Relaxed structures from a DFT study of Ge on Si's site next to a vacancy of Si in Si3N4 (P63/m)

They can include metastable forms and reference structures, such as a clean host or a free molecule. Learned potentials proposed many of the starting structures, and made any amorphous part.

A periodic cell (GeN96Si70, charge -1, net moment 1 μB), relaxed in HSE06:
167
Lattice="0 -13.1593 0 11.3963 -6.5797 0 -3.7988 6.5797 11.6104" pbc="T T T"
Si 11.144 -17.064 0.743
N 8.621 -15.317 0.735
Si 5.392 -14.701 0.718
N 5.166 -12.988 0.693
N 1.333 -11.192 0.722
N 8.959 -11.155 0.715
Si 7.356 -10.472 0.734
N 4.83 -8.763 0.728
Si 1.601 -8.108 0.742
Si 9.203 -8.099 0.726
N 1.411 -6.384 0.726
N 9.03 -6.38 0.713
N 5.177 -4.561 0.711
Si 3.596 -3.908 0.721
N 1.067 -2.197 0.69
N 3.8 -2.194 0.723
Si 2.436 -1.149 0.71
Si 10.008 -14.278 0.758
N -0.01 -8.759 0.766
N 7.61 -8.771 0.776
Si 6.227 -7.682 0.793
Si 5.093 -12.056 2.14
N 3.735 -10.999 2.146
N 6.44 -11 2.088
N 10.156 -8.468 2.131
N 6.284 -6.725 2.108
N 0.027 -4.378 2.149
N 10.334 -17.59 2.192
Si 7.816 -15.829 2.185
N 6.24 -15.103 2.174
N 2.368 -13.372 2.171
N 9.95 -13.287 2.204
Si 2.157 -11.65 2.176
Si 9.797 -11.539 2.167
Si 4.043 -9.286 2.175
N 2.461 -8.543 2.198
Si 8.904 -5.476 2.186
Si 1.39 -5.43 2.173
Si 6.016 -5.117 2.163
N 2.787 -4.412 2.173
N 7.599 -4.363 2.197
Si 0.284 -2.673 2.152
N 8.629 -15.303 3.628
Si 5.393 -14.687 3.623
Si 10.014 -14.266 3.631
N 5.149 -12.97 3.628
N 1.327 -11.2 3.631
N 9.038 -10.883 3.628
Si -0.252 -10.478 3.624
Ge 6.552 -9.991 3.618
N 8.31 -9.602 3.634
N 4.951 -9.018 3.641
N -0.01 -8.754 3.632
Si 9.346 -8.184 3.627
Si 1.599 -8.103 3.63
N 8.948 -6.482 3.647
N 1.401 -6.378 3.626
N 5.189 -4.558 3.612
Si 3.603 -3.912 3.618
N 1.067 -2.206 3.626
N 3.805 -2.195 3.626
Si 2.437 -1.156 3.625
Si 6.015 -5.004 5.05
Si 5.093 -12.059 5.111
Si 2.153 -11.657 5.085
N 3.732 -11.007 5.124
Si 4.037 -9.3 5.091
N 2.465 -8.542 5.066
N -1.447 -6.708 5.061
Si 8.962 -5.462 5.073
Si 1.389 -5.433 5.076
Si -1.598 -4.959 5.085
N 0.028 -4.379 5.102
N 2.789 -4.415 5.071
N 7.62 -4.377 5.059
Si 0.287 -2.676 5.099
Si 7.827 -2.665 5.067
N 6.237 -1.968 5.078
N -1.237 -1.888 5.126
N 2.368 -0.219 5.083
N -1.042 2.162 5.076
N 6.436 -10.998 5.158
N 6.057 -6.68 5.264
N 7.601 -8.753 6.434
N 8.625 -15.32 6.522
N 1.338 -11.196 6.542
N 8.957 -11.144 6.538
Si -0.237 -10.477 6.527
Si 7.353 -10.479 6.505
N -0.005 -8.754 6.5
Si 1.605 -8.105 6.52
Si 9.214 -8.092 6.525
Si -1.384 -7.695 6.509
N 1.411 -6.383 6.525
N 9.004 -6.376 6.543
N 5.175 -4.593 6.529
Si 3.58 -3.914 6.526
N 3.808 -2.205 6.525
Si 5.396 -1.543 6.535
Si 2.439 -1.156 6.542
N 5.177 -12.991 6.559
N 4.819 -8.78 6.558
Si 6.205 -7.738 6.565
N 1.069 -2.205 6.562
Si 5.176 -12.01 7.99
N 3.792 -10.977 7.996
N 6.578 -10.979 7.984
Si 4.008 -9.266 8
N 2.424 -8.557 7.979
N -1.418 -6.769 7.972
N 6.181 -6.799 8.029
Si 1.375 -5.432 7.976
Si 6.01 -5.076 7.976
Si -1.602 -5.044 7.983
N -0.006 -4.391 7.98
N 2.781 -4.419 7.977
N 7.598 -4.39 7.971
Si 0.219 -2.679 7.992
Si 7.817 -2.675 7.972
N -1.372 -1.972 7.987
N 6.233 -1.979 7.984
N 2.391 -0.208 7.982
Si -2.421 1.153 7.986
Si 2.197 1.514 7.988
N -1.033 2.19 7.985
Si 7.377 -10.484 9.438
N -0.002 -8.769 9.426
N 7.596 -8.77 9.432
Si 1.591 -8.102 9.431
Si -1.38 -7.725 9.423
N 1.402 -6.379 9.423
N -2.434 -4.605 9.436
N 5.174 -4.612 9.426
Si 3.588 -3.913 9.429
N 1.018 -2.183 9.438
N 3.802 -2.199 9.43
Si -2.206 -1.522 9.441
Si 5.392 -1.524 9.435
Si 2.417 -1.156 9.441
N -2.386 0.202 9.436
N 5.221 0.201 9.437
N 1.368 1.966 9.435
Si -0.211 2.672 9.436
N -2.775 4.407 9.419
N 4.815 -8.762 9.451
Si 6.21 -7.736 9.467
Si 5.172 -12.01 10.89
N 3.795 -10.973 10.894
N 6.561 -10.966 10.885
Si 4.012 -9.263 10.9
N 2.433 -8.549 10.877
N -1.413 -6.775 10.873
N 6.186 -6.774 10.907
Si 1.373 -5.428 10.876
Si -1.6 -5.05 10.889
Si 6 -5.048 10.884
N -0.007 -4.386 10.881
N 2.782 -4.416 10.871
N 7.597 -4.39 10.876
Si 0.223 -2.67 10.9
Si 7.819 -2.677 10.872
N -1.376 -1.978 10.893
N 6.235 -1.975 10.878
N 2.385 -0.218 10.867
Si -2.418 1.15 10.887
Si 2.202 1.499 10.9
N -1.023 2.172 10.882

A periodic cell (GeN96Si70, charge -1, net moment 1 μB), relaxed in HSE06:
167
Lattice="0 -13.1593 0 11.3963 -6.5797 0 -3.7988 6.5797 11.6104" pbc="T T T"
Si 11.147 -17.063 0.743
N 8.622 -15.318 0.736
Si 5.396 -14.701 0.719
N 5.173 -12.987 0.696
N 1.336 -11.194 0.722
N 8.961 -11.157 0.718
Si 7.36 -10.472 0.735
N 4.833 -8.763 0.722
Si 1.603 -8.106 0.741
Si 9.207 -8.098 0.724
N 1.413 -6.383 0.727
N 9.036 -6.379 0.71
N 5.181 -4.563 0.718
Si 3.6 -3.909 0.723
N 1.071 -2.198 0.69
N 3.804 -2.194 0.722
Si 2.44 -1.149 0.709
Si 10.009 -14.278 0.761
N -0.008 -8.758 0.768
N 7.616 -8.774 0.765
Si 6.234 -7.685 0.778
Si 5.099 -12.052 2.142
N 3.738 -10.998 2.146
N 6.442 -10.991 2.092
N 10.158 -8.47 2.131
N 6.304 -6.734 2.087
N 10.335 -17.587 2.19
Si 7.817 -15.834 2.186
N 6.241 -15.107 2.176
N 2.375 -13.374 2.171
N 9.948 -13.289 2.208
Si 2.161 -11.652 2.175
Si 9.798 -11.539 2.171
Si 4.043 -9.283 2.169
N 2.462 -8.542 2.196
Si 8.905 -5.477 2.184
Si 1.393 -5.43 2.174
Si 6.02 -5.135 2.169
N 0.029 -4.379 2.151
N 2.791 -4.412 2.176
N 7.597 -4.366 2.204
Si 0.286 -2.674 2.152
N 8.629 -15.312 3.632
Si 5.398 -14.685 3.625
Si 10.013 -14.269 3.633
N 5.155 -12.967 3.63
N 1.329 -11.199 3.629
N 9.038 -10.881 3.631
Si -0.25 -10.479 3.622
Ge 6.552 -9.971 3.62
N 8.313 -9.597 3.639
N 4.946 -9.004 3.635
N -0.01 -8.754 3.632
Si 9.35 -8.181 3.627
Si 1.598 -8.102 3.628
N 8.966 -6.479 3.642
N 1.404 -6.377 3.627
N 5.179 -4.616 3.635
Si 3.608 -3.922 3.625
N 1.071 -2.206 3.625
N 3.814 -2.203 3.626
Si 2.444 -1.16 3.623
Si 5.099 -12.053 5.111
Si 2.157 -11.655 5.083
N 3.735 -11.003 5.122
Si 4.035 -9.296 5.082
N 2.464 -8.541 5.064
N -1.447 -6.709 5.061
Si 8.969 -5.465 5.069
Si 1.39 -5.431 5.078
Si -1.596 -4.96 5.085
Si 6.02 -5.035 5.077
N 0.029 -4.378 5.102
N 2.787 -4.412 5.078
N 7.619 -4.388 5.071
Si 0.291 -2.675 5.099
Si 7.826 -2.673 5.072
N 6.239 -1.971 5.079
N -1.232 -1.885 5.128
N 2.375 -0.217 5.078
N -1.037 2.161 5.076
N 6.434 -10.981 5.161
N 6.239 -6.735 5.192
N 8.627 -15.322 6.522
N 1.342 -11.192 6.54
N 8.961 -11.151 6.538
Si -0.235 -10.477 6.526
Si 7.361 -10.481 6.511
N -0.005 -8.754 6.5
N 7.618 -8.763 6.472
N 4.82 -8.738 6.537
Si 1.604 -8.103 6.518
Si 9.222 -8.096 6.53
Si -1.384 -7.695 6.51
N 1.412 -6.382 6.526
N 8.989 -6.379 6.54
N 5.17 -4.593 6.537
Si 3.585 -3.907 6.531
N 3.809 -2.198 6.525
Si 5.399 -1.54 6.536
Si 2.442 -1.151 6.539
N 5.184 -12.986 6.557
Si 6.234 -7.731 6.568
N 1.074 -2.202 6.561
Si 5.18 -12.005 7.989
N 3.801 -10.961 7.984
N 6.581 -10.977 7.987
Si 4.016 -9.247 7.991
N 2.427 -8.552 7.977
N -1.415 -6.77 7.973
N 6.196 -6.794 8.031
Si 1.379 -5.431 7.977
Si 6.006 -5.071 7.981
Si -1.598 -5.046 7.984
N -0.002 -4.391 7.979
N 2.781 -4.415 7.98
N 7.596 -4.386 7.975
Si 0.226 -2.679 7.992
Si 7.819 -2.673 7.973
N -1.36 -1.967 7.991
N 6.236 -1.973 7.984
N 2.397 -0.2 7.978
Si -2.425 1.155 7.986
Si 2.205 1.523 7.986
N -1.03 2.185 7.983
Si 7.382 -10.482 9.439
N 0.001 -8.77 9.424
N 4.82 -8.754 9.447
N 7.602 -8.769 9.44
Si 1.594 -8.101 9.431
Si -1.376 -7.726 9.423
N 1.404 -6.379 9.424
N -2.431 -4.605 9.436
N 5.174 -4.612 9.432
Si 3.589 -3.91 9.432
N 1.025 -2.183 9.436
N 3.805 -2.196 9.426
Si -2.201 -1.52 9.442
Si 5.395 -1.521 9.434
Si 2.422 -1.152 9.435
N -2.385 0.204 9.436
N 5.221 0.205 9.435
N 1.375 1.971 9.435
Si -0.208 2.67 9.435
N -2.771 4.406 9.42
Si 6.219 -7.731 9.47
Si 5.176 -12.008 10.889
N 3.799 -10.971 10.892
N 6.564 -10.964 10.885
Si 4.016 -9.261 10.897
N 2.437 -8.547 10.876
N -1.409 -6.776 10.873
N 6.19 -6.773 10.911
Si 1.376 -5.428 10.877
Si -1.597 -5.051 10.889
Si 6.003 -5.048 10.888
N -0.004 -4.387 10.88
N 2.783 -4.416 10.874
N 7.6 -4.389 10.878
Si 0.227 -2.67 10.897
Si 7.822 -2.676 10.872
N -1.372 -1.977 10.893
N 6.239 -1.972 10.876
N 2.387 -0.216 10.858
Si -2.416 1.151 10.888
Si 2.205 1.5 10.903
N -1.018 2.172 10.883

A periodic cell (GeN96Si70, charge -2), relaxed in HSE06:
167
Lattice="0 -13.1593 0 11.3963 -6.5797 0 -3.7988 6.5797 11.6104" pbc="T T T"
Si 11.14 -17.061 0.743
N 8.617 -15.318 0.734
Si 5.392 -14.701 0.719
N 5.167 -12.986 0.694
N 1.329 -11.195 0.72
N 8.957 -11.161 0.715
Si 7.355 -10.474 0.735
N 4.826 -8.767 0.721
Si 1.598 -8.107 0.741
Si 9.201 -8.1 0.725
N 1.413 -6.382 0.728
N 9.036 -6.381 0.71
N 5.176 -4.562 0.718
Si 3.598 -3.909 0.726
N 1.064 -2.198 0.69
N 3.799 -2.193 0.723
Si 2.434 -1.151 0.71
Si 10.003 -14.278 0.754
N -0.012 -8.757 0.767
N 7.611 -8.776 0.758
Si 6.227 -7.686 0.774
Si 5.092 -12.05 2.142
N 3.727 -11.002 2.138
N 6.434 -10.989 2.092
N 10.149 -8.477 2.13
N 6.3 -6.73 2.073
N 10.33 -17.582 2.186
Si 7.813 -15.835 2.187
N 6.237 -15.103 2.175
N 2.364 -13.376 2.171
N 9.947 -13.289 2.203
Si 2.15 -11.653 2.176
Si 9.795 -11.54 2.169
Si 4.037 -9.287 2.17
N 2.455 -8.544 2.196
Si 8.905 -5.478 2.186
Si 1.392 -5.429 2.175
Si 6.014 -5.133 2.18
N 0.026 -4.38 2.151
N 2.786 -4.409 2.177
N 7.597 -4.367 2.196
Si 0.278 -2.674 2.153
N 8.621 -15.302 3.628
Si 5.392 -14.684 3.626
Si 10.007 -14.27 3.63
N 5.143 -12.965 3.627
N 1.317 -11.201 3.629
N 9.033 -10.882 3.628
Si -0.269 -10.484 3.631
Ge 6.545 -9.966 3.627
N 8.306 -9.599 3.629
N 4.934 -9.018 3.631
N -0.016 -8.757 3.632
Si 9.337 -8.177 3.629
Si 1.592 -8.105 3.63
N 8.987 -6.476 3.632
N 1.401 -6.378 3.627
N 5.185 -4.602 3.629
Si 3.621 -3.927 3.628
N 1.061 -2.205 3.626
N 3.806 -2.202 3.625
Si 2.437 -1.162 3.625
Si 5.092 -12.051 5.113
Si 2.15 -11.654 5.083
N 3.727 -11.002 5.12
Si 4.038 -9.288 5.093
N 2.456 -8.544 5.064
N -1.448 -6.71 5.059
Si 8.906 -5.478 5.077
Si 1.392 -5.429 5.078
Si 6.015 -5.133 5.078
Si -1.603 -4.96 5.086
N 0.025 -4.381 5.102
N 2.787 -4.411 5.078
N 7.598 -4.367 5.065
Si 0.277 -2.675 5.099
Si 7.814 -2.675 5.069
N -1.248 -1.898 5.129
N 6.238 -1.944 5.078
N 2.363 -0.217 5.077
N -1.065 2.158 5.077
N 6.434 -10.989 5.162
N 6.3 -6.73 5.191
N 8.619 -15.315 6.522
N 1.331 -11.195 6.539
N 8.952 -11.162 6.539
Si -0.253 -10.482 6.52
Si 7.351 -10.472 6.519
N -0.011 -8.756 6.499
N 4.826 -8.768 6.544
N 7.61 -8.775 6.501
Si 1.6 -8.107 6.518
Si 9.2 -8.099 6.535
Si -1.39 -7.697 6.508
Si 6.226 -7.686 6.489
N 1.409 -6.384 6.525
N 5.18 -4.561 6.54
Si 3.599 -3.911 6.529
N 3.799 -2.195 6.524
Si 5.392 -1.543 6.533
Si 2.433 -1.153 6.537
N 5.169 -12.987 6.559
N 9.038 -6.38 6.555
N 1.063 -2.202 6.56
Si 5.17 -12.01 7.991
N 3.789 -10.97 7.992
N 6.575 -10.991 7.993
Si 4.021 -9.254 7.982
N 2.424 -8.557 7.976
N -1.417 -6.772 7.974
N 6.18 -6.799 8.023
Si 1.378 -5.43 7.974
Si 6.003 -5.082 7.962
Si -1.604 -5.048 7.982
N -0.007 -4.394 7.979
N 2.777 -4.413 7.978
N 7.598 -4.391 7.98
Si 0.217 -2.681 7.991
Si 7.814 -2.68 7.969
N -1.368 -1.977 7.995
N 6.235 -1.968 7.984
N 2.384 -0.203 7.977
Si -2.422 1.15 7.985
Si 2.194 1.521 7.986
N -1.036 2.195 7.99
Si 7.373 -10.482 9.438
N -0.001 -8.767 9.428
N 4.815 -8.764 9.447
N 7.595 -8.771 9.449
Si 1.594 -8.102 9.428
Si -1.381 -7.727 9.422
Si 6.209 -7.731 9.449
N 1.403 -6.379 9.422
N -2.437 -4.608 9.436
N 5.175 -4.61 9.427
Si 3.591 -3.915 9.427
N 1.019 -2.187 9.435
N 3.8 -2.199 9.424
Si -2.209 -1.524 9.441
Si 5.391 -1.524 9.432
Si 2.416 -1.156 9.431
N -2.38 0.201 9.441
N 5.211 0.201 9.438
N 1.367 1.97 9.438
Si -0.212 2.674 9.436
N -2.776 4.406 9.42
Si 5.17 -12.01 10.891
N 3.793 -10.974 10.893
N 6.558 -10.966 10.886
Si 4.013 -9.264 10.895
N 2.433 -8.547 10.876
N -1.415 -6.777 10.874
N 6.183 -6.776 10.904
Si 1.373 -5.428 10.875
Si -1.603 -5.052 10.888
Si 5.998 -5.053 10.88
N -0.009 -4.389 10.877
N 2.781 -4.418 10.872
N 7.596 -4.392 10.881
Si 0.221 -2.672 10.896
Si 7.817 -2.679 10.87
N -1.377 -1.98 10.895
N 6.235 -1.974 10.876
N 2.379 -0.22 10.852
Si -2.418 1.15 10.888
Si 2.199 1.497 10.905
N -1.023 2.175 10.885

A periodic cell (GeN96Si70, charge -1, net moment 1 μB), relaxed in DD-r2SCAN (24.8% exact exchange):
167
Lattice="0 -13.1054 0 11.3496 -6.5527 0 -3.7832 6.5527 11.5686" pbc="T T T"
Si 11.105 -16.994 0.74
N 8.586 -15.255 0.732
Si 5.372 -14.637 0.715
N 5.148 -12.931 0.691
N 1.334 -11.147 0.719
N 8.928 -11.11 0.712
Si 7.332 -10.429 0.732
N 4.811 -8.73 0.724
Si 1.596 -8.07 0.739
Si 9.167 -8.061 0.724
N 1.407 -6.354 0.724
N 8.993 -6.35 0.711
N 5.161 -4.543 0.709
Si 3.587 -3.892 0.718
N 1.063 -2.189 0.688
N 3.787 -2.184 0.721
Si 2.427 -1.146 0.707
Si 9.967 -14.221 0.754
N -0.007 -8.722 0.763
N 7.582 -8.735 0.772
Si 6.202 -7.653 0.791
Si 5.078 -12.004 2.133
N 3.723 -10.953 2.139
N 6.419 -10.953 2.081
N 10.115 -8.43 2.124
N 6.252 -6.702 2.101
N 0.028 -4.359 2.142
Si 0.282 -2.661 2.144
N 10.299 -17.515 2.184
Si 7.783 -15.764 2.176
N 6.214 -15.041 2.166
N 2.36 -13.319 2.163
N 9.912 -13.235 2.196
Si 2.153 -11.604 2.168
Si 9.759 -11.494 2.159
Si 4.027 -9.245 2.168
N 2.452 -8.506 2.19
Si 1.388 -5.405 2.165
Si 8.874 -5.449 2.178
Si 5.994 -5.099 2.156
N 2.78 -4.391 2.165
N 7.57 -4.346 2.188
N 8.594 -15.243 3.615
Si 5.372 -14.623 3.61
Si 9.974 -14.209 3.617
N 5.131 -12.913 3.615
N 1.327 -11.154 3.618
N 9.004 -10.842 3.615
Si -0.244 -10.435 3.612
Ge 6.53 -9.95 3.605
N 8.275 -9.554 3.62
N 4.934 -8.986 3.629
N -0.007 -8.717 3.619
Si 1.595 -8.065 3.617
Si 9.309 -8.146 3.613
N 8.912 -6.451 3.634
N 1.397 -6.348 3.613
N 5.172 -4.539 3.599
Si 3.593 -3.895 3.605
N 1.063 -2.198 3.613
N 3.792 -2.185 3.613
Si 2.427 -1.152 3.612
N 2.456 -8.505 5.048
N -1.439 -6.683 5.043
Si 5.993 -4.982 5.031
N 7.59 -4.358 5.041
Si 7.795 -2.652 5.049
Si 5.078 -12.007 5.093
Si 2.149 -11.611 5.067
N 3.72 -10.962 5.105
N 6.416 -10.951 5.138
Si 4.021 -9.261 5.072
Si 1.387 -5.407 5.058
Si 8.929 -5.436 5.056
Si -1.589 -4.941 5.066
N 0.029 -4.36 5.083
N 2.781 -4.395 5.053
Si 0.285 -2.663 5.081
N 6.211 -1.958 5.06
N -1.232 -1.878 5.107
N 2.361 -0.22 5.065
N -1.032 2.156 5.058
N 6.039 -6.654 5.246
N 7.573 -8.718 6.411
N 8.59 -15.258 6.498
N 5.159 -12.934 6.535
N 1.338 -11.151 6.518
N 8.926 -11.1 6.514
Si -0.231 -10.434 6.503
Si 7.33 -10.438 6.481
N -0.003 -8.717 6.476
N 4.8 -8.747 6.535
Si 1.6 -8.068 6.496
Si 9.179 -8.054 6.501
Si -1.378 -7.665 6.486
Si 6.181 -7.713 6.543
N 1.408 -6.353 6.501
N 8.969 -6.346 6.519
N 5.159 -4.576 6.505
Si 3.572 -3.898 6.502
N 1.065 -2.196 6.538
N 3.795 -2.195 6.502
Si 5.376 -1.533 6.512
Si 2.43 -1.154 6.518
N -1.409 -6.743 7.943
Si 1.374 -5.407 7.947
Si 5.989 -5.056 7.946
N 2.774 -4.399 7.948
N 7.569 -4.371 7.942
Si 7.785 -2.663 7.943
Si 5.16 -11.959 7.961
N 3.778 -10.932 7.967
N 6.556 -10.933 7.955
Si 3.991 -9.227 7.971
N 2.414 -8.52 7.95
N 6.158 -6.773 7.997
Si -1.592 -5.026 7.954
N -0.003 -4.372 7.951
Si 0.218 -2.667 7.963
N -1.365 -1.962 7.958
N 6.208 -1.969 7.955
N 2.384 -0.209 7.954
Si -2.407 1.152 7.957
Si 2.191 1.505 7.959
N -1.024 2.183 7.956
Si 7.353 -10.441 9.403
N 0 -8.732 9.391
N 4.796 -8.727 9.416
N 7.568 -8.733 9.398
Si 1.586 -8.065 9.397
Si -1.373 -7.695 9.389
Si 6.185 -7.706 9.432
N 1.399 -6.35 9.389
N -2.419 -4.587 9.402
N 5.158 -4.594 9.391
Si 3.579 -3.897 9.395
N 1.014 -2.175 9.404
N 3.789 -2.189 9.396
Si -2.195 -1.512 9.406
Si 5.372 -1.514 9.401
Si 2.409 -1.153 9.408
N -2.374 0.205 9.401
N 5.202 0.204 9.403
N 1.367 1.958 9.401
Si -0.205 2.662 9.402
N -2.763 4.388 9.385
N 6.539 -10.919 10.846
N 2.423 -8.512 10.838
N -1.404 -6.749 10.834
Si 1.372 -5.403 10.836
Si -1.59 -5.032 10.85
Si 5.979 -5.03 10.844
N -0.004 -4.368 10.841
N 2.775 -4.396 10.833
N 7.569 -4.371 10.837
Si 7.787 -2.664 10.833
N 6.21 -1.964 10.84
N 2.378 -0.219 10.829
Si -2.404 1.148 10.848
N -1.014 2.166 10.843
Si 5.156 -11.957 10.851
N 3.782 -10.927 10.854
Si 3.995 -9.224 10.861
N 6.163 -6.748 10.867
Si 0.222 -2.658 10.86
N -1.37 -1.968 10.854
Si 2.196 1.491 10.86

A periodic cell (GeN96Si70, charge -2), relaxed in DD-r2SCAN (24.8% exact exchange):
167
Lattice="0 -13.1054 0 11.3496 -6.5527 0 -3.7832 6.5527 11.5686" pbc="T T T"
Si 11.104 -16.991 0.74
N 8.584 -15.257 0.732
Si 5.374 -14.637 0.717
N 5.152 -12.93 0.692
N 1.332 -11.149 0.718
N 8.927 -11.115 0.713
Si 7.333 -10.431 0.734
N 4.81 -8.735 0.718
Si 1.596 -8.069 0.739
Si 9.168 -8.062 0.723
N 1.412 -6.352 0.726
N 9.002 -6.351 0.709
N 5.163 -4.544 0.716
Si 3.591 -3.893 0.724
N 1.062 -2.19 0.688
N 3.789 -2.183 0.72
Si 2.426 -1.148 0.708
Si 9.965 -14.221 0.751
N -0.006 -8.72 0.764
N 7.585 -8.739 0.755
Si 6.204 -7.659 0.772
Si 5.08 -11.998 2.135
N 3.718 -10.956 2.131
N 6.416 -10.941 2.086
N 10.11 -8.439 2.123
N 6.268 -6.707 2.066
N 0.029 -4.361 2.144
Si 0.278 -2.662 2.146
N 10.298 -17.507 2.179
Si 7.782 -15.771 2.179
N 6.214 -15.04 2.167
N 2.359 -13.322 2.163
N 9.911 -13.237 2.195
Si 2.149 -11.607 2.169
Si 9.759 -11.495 2.161
Si 4.024 -9.247 2.163
N 2.449 -8.507 2.188
Si 8.879 -5.451 2.179
Si 1.392 -5.403 2.168
Si 5.995 -5.115 2.174
N 2.781 -4.388 2.169
N 7.571 -4.35 2.187
N 8.588 -15.242 3.615
Si 5.373 -14.62 3.614
Si 9.968 -14.213 3.617
N 5.128 -12.908 3.614
N 1.322 -11.154 3.617
N 9.001 -10.841 3.615
Si -0.257 -10.44 3.618
Ge 6.524 -9.923 3.615
N 8.273 -9.551 3.616
N 4.919 -8.987 3.618
N -0.011 -8.719 3.619
Si 1.591 -8.067 3.617
Si 9.303 -8.138 3.617
N 8.955 -6.444 3.619
N 1.399 -6.348 3.614
N 5.171 -4.58 3.616
Si 3.613 -3.91 3.615
N 1.059 -2.196 3.613
N 3.795 -2.191 3.612
Si 2.429 -1.159 3.612
N 2.45 -8.506 5.046
N -1.438 -6.684 5.041
N 7.573 -4.35 5.048
Si 5.08 -11.999 5.094
Si 2.149 -11.607 5.066
N 3.718 -10.956 5.102
N 6.416 -10.941 5.142
Si 4.025 -9.248 5.074
Si 8.881 -5.45 5.059
Si 1.392 -5.403 5.06
Si 5.996 -5.114 5.059
Si -1.592 -4.942 5.068
N 0.028 -4.361 5.083
N 2.782 -4.39 5.06
Si 0.278 -2.662 5.081
Si 7.783 -2.665 5.051
N -1.24 -1.887 5.111
N 6.215 -1.935 5.06
N 2.359 -0.218 5.06
N -1.051 2.152 5.059
N 6.268 -6.706 5.172
N 8.587 -15.254 6.499
N 5.154 -12.93 6.535
N 1.334 -11.149 6.516
N 8.923 -11.116 6.516
Si -0.242 -10.439 6.497
Si 7.33 -10.429 6.495
N -0.005 -8.719 6.476
N 4.81 -8.735 6.522
N 7.585 -8.738 6.478
Si 1.598 -8.07 6.495
Si 9.167 -8.061 6.511
Si -1.382 -7.668 6.485
Si 6.203 -7.658 6.466
N 1.408 -6.354 6.502
N 9.004 -6.35 6.531
N 5.166 -4.543 6.517
Si 3.592 -3.895 6.505
N 1.061 -2.194 6.537
N 3.789 -2.186 6.502
Si 5.374 -1.532 6.51
Si 2.426 -1.15 6.514
N 2.417 -8.52 7.948
N -1.406 -6.746 7.945
Si 1.379 -5.404 7.946
Si 5.984 -5.062 7.934
N 2.773 -4.393 7.949
Si 7.784 -2.668 7.941
N 2.379 -0.204 7.949
Si 5.156 -11.958 7.962
N 3.779 -10.925 7.964
N 6.555 -10.944 7.964
Si 4.007 -9.216 7.954
N 6.16 -6.772 7.993
Si -1.591 -5.029 7.953
N -0.002 -4.375 7.951
N 7.572 -4.372 7.952
Si 0.218 -2.668 7.962
N -1.359 -1.966 7.966
N 6.212 -1.958 7.956
Si -2.406 1.149 7.956
Si 2.192 1.512 7.958
N -1.024 2.188 7.961
Si 7.351 -10.439 9.404
N 0.004 -8.731 9.394
N 4.799 -8.728 9.413
N 7.57 -8.734 9.415
Si 1.591 -8.066 9.394
Si -1.372 -7.697 9.389
Si 6.187 -7.701 9.414
N 1.403 -6.35 9.389
N -2.42 -4.589 9.402
N 5.161 -4.592 9.394
Si 3.584 -3.898 9.394
N 1.018 -2.179 9.401
N 3.79 -2.189 9.391
Si -2.195 -1.514 9.407
Si 5.373 -1.514 9.399
Si 2.409 -1.153 9.398
N -2.366 0.204 9.407
N 5.195 0.203 9.405
N 1.369 1.961 9.404
Si -0.204 2.663 9.403
N -2.762 4.387 9.386
N 6.539 -10.919 10.847
N 2.426 -8.511 10.837
N -1.404 -6.751 10.835
Si 1.375 -5.404 10.836
Si -1.591 -5.034 10.849
Si 5.979 -5.034 10.841
N -0.004 -4.371 10.838
N 2.777 -4.398 10.833
N 7.57 -4.373 10.842
Si 7.787 -2.666 10.832
N 6.212 -1.963 10.838
N 2.374 -0.22 10.814
Si -2.401 1.149 10.849
N -1.012 2.169 10.846
Si 5.156 -11.958 10.852
N 3.783 -10.928 10.854
Si 3.999 -9.225 10.856
N 6.163 -6.751 10.864
Si 0.222 -2.661 10.856
N -1.369 -1.97 10.856
Si 2.196 1.489 10.866
